Relaxed surfaces of GeIn2Te (R-3m)

Miller indices refer to the conventional cell with roughly a = 4.2 Å, c = 46.0 Å. A slab's termination, or an adsorbate's site, needn't be the most stable one. Unless it was free, the lattice is the bulk crystal's, which may come from another functional.

A (0001) slab (4 Ge, 8 In and 4 Te atoms), relaxed in r2SCAN+rVV10 with the first 8 atoms held:
16
Lattice="4.1203 0 0 0 7.1365 0 0 0 28.0472" pbc="T T F"
Te 2.06 1.189 11.602
Te 0 4.758 11.602
In 0 0 13.202
In 2.06 3.568 13.202
Ge 0 0 15.848
Ge 2.06 3.568 15.848
Ge 2.06 1.189 16.631
Ge 0 4.758 16.631
In 0 4.63 6.8
In 0 0.434 7.789
In 2.06 2.691 8.16
In 2.06 5.695 9.188
In 2.06 1.175 19.26
In 0 4.76 19.257
Te 2.06 3.56 20.728
Te 0 7.133 20.746
